Relaxed structures: Fm-3m Pd(100) on P42/mmc PtS(101)

13 cells of Pd(100) on 4 of PtS(101), with [05-1] along [1-2-1]; the film is strained by +0.2% and −1.0% in the plane and +0.8% along its normal. The learned potential PET-MAD placed the film on the substrate, for up to three pairs of terminations. DFT then relaxed up to 6 Å on each side of the interface, with the rest of the substrate held and the rest of the film rigid, and the same atoms of each slab alone.

The interface (Pd78Pt64S64), relaxed in r2SCAN+rVV10:
206
Lattice="6.9529 7.0396 0 -6.9529 7.0396 0 0 0 48" pbc="T T F"
S 0 3.448 7.003
S -3.477 10.487 7.003
S -0.001 10.487 7.003
S 3.476 10.487 7.003
Pt -1.739 2.14 7.794
Pt 1.737 2.14 7.794
Pt -3.474 5.553 7.81
Pt 0.003 5.553 7.81
Pt 3.479 5.553 7.81
Pt -1.739 9.18 7.794
Pt 1.737 9.18 7.794
Pt 0.002 12.593 7.81
S 0.001 0.762 8.459
S -3.476 7.801 8.459
S 0.001 7.801 8.459
S 3.477 7.801 8.459
S -3.475 5.122 10.014
S 0.002 5.122 10.014
S 3.478 5.122 10.014
S 0.002 12.162 10.014
Pt 0 0.27 10.732
Pt -1.736 3.781 10.728
Pt 1.74 3.781 10.728
Pt -3.476 7.31 10.732
Pt 0 7.31 10.732
Pt 3.477 7.31 10.732
Pt -1.736 10.821 10.728
Pt 1.74 10.821 10.728
S 0.002 2.452 11.49
S -3.475 9.491 11.49
S 0.002 9.491 11.49
S 3.478 9.491 11.49
S -3.476 6.826 12.995
S 0 6.826 12.995
S 3.476 6.826 12.995
S 0 13.865 12.995
Pt 0 1.975 13.751
Pt -5.215 5.495 13.751
Pt -1.738 5.495 13.751
Pt 1.738 5.495 13.751
Pt 5.215 5.495 13.751
Pt -3.476 9.015 13.751
Pt 0 9.015 13.751
Pt 3.476 9.015 13.751
S -3.476 4.164 14.507
S 0 4.164 14.507
S 3.476 4.164 14.507
S 0 11.204 14.507
S 0 1.503 16.018
S -3.476 8.543 16.018
S 0 8.543 16.018
S 3.476 8.543 16.018
Pt -3.476 3.692 16.774
Pt 0 3.692 16.774
Pt 3.476 3.692 16.774
Pt -5.215 7.212 16.774
Pt -1.738 7.212 16.774
Pt 1.738 7.212 16.774
Pt 5.215 7.212 16.774
Pt 0 10.732 16.774
S -3.476 5.881 17.53
S 0 5.881 17.53
S 3.476 5.881 17.53
S 0 12.921 17.53
S 0 3.22 19.041
S -3.476 10.259 19.041
S 0 10.259 19.041
S 3.476 10.259 19.041
Pt -1.738 1.889 19.797
Pt 1.738 1.889 19.797
Pt -3.476 5.409 19.797
Pt 0 5.409 19.797
Pt 3.476 5.409 19.797
Pt -1.738 8.929 19.797
Pt 1.738 8.929 19.797
Pt 0 12.449 19.797
S 0 0.558 20.552
S -3.476 7.598 20.552
S 0 7.598 20.552
S 3.476 7.598 20.552
S -3.476 4.937 22.064
S 0 4.937 22.064
S 3.476 4.937 22.064
S 0 11.976 22.064
Pt 0 0.086 22.82
Pt -1.738 3.606 22.82
Pt 1.738 3.606 22.82
Pt -3.476 7.126 22.82
Pt 0 7.126 22.82
Pt 3.476 7.126 22.82
Pt -1.738 10.646 22.82
Pt 1.738 10.646 22.82
S 0 2.275 23.576
S -3.476 9.315 23.576
S 0 9.315 23.576
S 3.476 9.315 23.576
S -3.483 6.643 25.097
S -0.009 6.646 25.09
S 3.474 6.658 25.088
S -0.004 13.686 25.088
Pt -0.013 1.798 25.832
Pt -3.478 8.838 25.835
Pt -0.014 8.834 25.835
Pt 3.473 8.845 25.845
Pt -5.224 5.327 25.91
Pt -1.743 5.325 25.905
Pt 1.735 5.324 25.865
Pt 5.207 5.323 25.865
S -3.484 3.977 26.649
S 0.01 3.974 26.613
S 3.471 3.978 26.601
S -0.025 11.007 26.614
S -0.006 1.261 28.056
S -3.491 8.32 28.071
S -0.047 8.321 28.074
S 3.471 8.324 28.081
Pt -5.229 6.887 28.646
Pt -1.749 6.9 28.701
Pt 5.202 6.931 28.723
Pt 1.711 6.964 28.725
Pt 0.065 3.411 28.872
Pt -3.509 10.489 28.886
Pt -0.14 10.472 28.88
Pt 3.49 10.461 28.913
S -3.504 5.624 29.493
S 0.007 5.566 29.485
S 3.431 5.605 29.488
S -0.002 12.629 29.476
Pd 2.211 2.894 31.179
Pd -4.104 7.297 31.249
Pd 1.209 8.46 31.164
Pd 3.882 8.926 31.185
Pd -2.014 10.48 31.181
Pd -0.45 2.441 31.255
Pd 1.715 5.627 31.291
Pd -1.439 7.883 31.256
Pd -3.654 4.524 31.445
Pd -0.999 5.104 31.443
Pd 4.425 6.222 31.403
Pd 0.648 11.099 31.352
Pd 0.129 13.874 31.36
Pd 3.315 4.541 33.243
Pd -3.101 8.925 33.245
Pd 1.197 1.343 33.264
Pd -2.026 3.472 33.324
Pd 0.669 4.007 33.288
Pd -5.241 5.682 33.322
Pd -2.561 6.249 33.315
Pd 0.142 6.787 33.277
Pd 2.773 7.327 33.266
Pd 5.45 7.857 33.292
Pd -0.433 9.441 33.262
Pd 2.238 9.968 33.287
Pd -0.969 12.139 33.307
Pd 2.262 2.959 35.246
Pd -3.636 4.582 35.245
Pd -0.949 5.131 35.238
Pd 1.719 5.66 35.231
Pd 4.372 6.197 35.229
Pd -2.033 10.53 35.242
Pd 0.638 11.067 35.248
Pd -0.41 2.411 35.261
Pd -4.172 7.304 35.258
Pd -1.495 7.839 35.252
Pd 1.176 8.368 35.258
Pd 3.851 8.908 35.266
Pd 0.097 13.789 35.25
Pd 1.179 1.332 37.203
Pd -2.03 3.498 37.203
Pd 0.644 4.039 37.203
Pd 3.318 4.581 37.203
Pd -5.239 5.664 37.203
Pd -2.565 6.205 37.203
Pd 0.109 6.747 37.203
Pd 2.783 7.288 37.203
Pd 5.457 7.83 37.203
Pd -3.1 8.913 37.203
Pd -0.426 9.454 37.203
Pd 2.248 9.996 37.203
Pd -0.961 12.162 37.203
Pd -0.427 2.414 39.148
Pd 2.247 2.955 39.148
Pd -3.636 4.58 39.148
Pd -0.962 5.121 39.148
Pd 1.713 5.663 39.148
Pd 4.387 6.204 39.148
Pd -4.171 7.287 39.148
Pd -1.496 7.829 39.148
Pd 1.178 8.37 39.148
Pd 3.852 8.912 39.148
Pd -2.031 10.536 39.148
Pd 0.643 11.078 39.148
Pd 0.108 13.785 39.148
Pd 1.177 1.331 41.081
Pd -2.032 3.497 41.081
Pd 0.642 4.038 41.081
Pd 3.317 4.58 41.081
Pd -5.241 5.663 41.081
Pd -2.567 6.205 41.081
Pd 0.108 6.746 41.081
Pd 2.782 7.287 41.081
Pd 5.456 7.829 41.081
Pd -3.101 8.912 41.081
Pd -0.427 9.454 41.081
Pd 2.247 9.995 41.081
Pd -0.962 12.161 41.081

The strained slab of Fm-3m Pd(100) alone (Pd78), relaxed in r2SCAN+rVV10:
78
Lattice="6.9529 7.0396 0 -6.9529 7.0396 0 0 0 23.04" pbc="T T F"
Pd -0.437 2.405 6.671
Pd 2.24 2.943 6.671
Pd -3.638 4.558 6.671
Pd -0.967 5.113 6.671
Pd 1.707 5.652 6.672
Pd 4.38 6.192 6.671
Pd -4.175 7.267 6.669
Pd -1.502 7.817 6.671
Pd 1.171 8.36 6.672
Pd 3.844 8.897 6.672
Pd -2.037 10.525 6.671
Pd 0.639 11.068 6.671
Pd 0.099 13.775 6.668
Pd 1.169 1.317 8.601
Pd -2.037 3.484 8.605
Pd 0.636 4.026 8.604
Pd 3.311 4.566 8.604
Pd -5.248 5.65 8.603
Pd -2.573 6.19 8.604
Pd 0.1 6.734 8.605
Pd 2.776 7.273 8.606
Pd 5.449 7.815 8.605
Pd -3.111 8.897 8.601
Pd -0.436 9.441 8.604
Pd 2.239 9.981 8.606
Pd -0.968 12.149 8.604
Pd 2.239 2.941 10.548
Pd -3.644 4.567 10.55
Pd -4.18 7.273 10.549
Pd -1.506 7.817 10.549
Pd -2.041 10.523 10.549
Pd 0.635 11.065 10.549
Pd -0.435 2.402 10.55
Pd -0.97 5.109 10.55
Pd 1.705 5.649 10.55
Pd 4.379 6.19 10.551
Pd 1.169 8.358 10.55
Pd 3.844 8.898 10.55
Pd 0.099 13.773 10.55
Pd 1.17 1.317 12.493
Pd -2.039 3.483 12.493
Pd 0.635 4.024 12.493
Pd 3.309 4.566 12.493
Pd -5.248 5.649 12.493
Pd -2.574 6.19 12.493
Pd 0.1 6.732 12.493
Pd 2.774 7.273 12.493
Pd 5.448 7.815 12.493
Pd -3.109 8.898 12.493
Pd -0.435 9.44 12.493
Pd 2.24 9.981 12.493
Pd -0.97 12.147 12.493
Pd -0.436 2.399 14.439
Pd 2.239 2.94 14.439
Pd -3.645 4.565 14.439
Pd -0.97 5.106 14.439
Pd 1.704 5.648 14.439
Pd 4.378 6.189 14.439
Pd -4.179 7.272 14.439
Pd -1.505 7.814 14.439
Pd 1.169 8.355 14.439
Pd 3.843 8.897 14.439
Pd -2.04 10.521 14.439
Pd 0.634 11.063 14.439
Pd 0.099 13.77 14.439
Pd 1.169 1.316 16.372
Pd -2.041 3.482 16.372
Pd 0.634 4.024 16.372
Pd 3.308 4.565 16.372
Pd -5.25 5.648 16.372
Pd -2.575 6.19 16.372
Pd 0.099 6.731 16.372
Pd 2.773 7.273 16.372
Pd 5.447 7.814 16.372
Pd -3.11 8.897 16.372
Pd -0.436 9.439 16.372
Pd 2.238 9.98 16.372
Pd -0.971 12.146 16.372
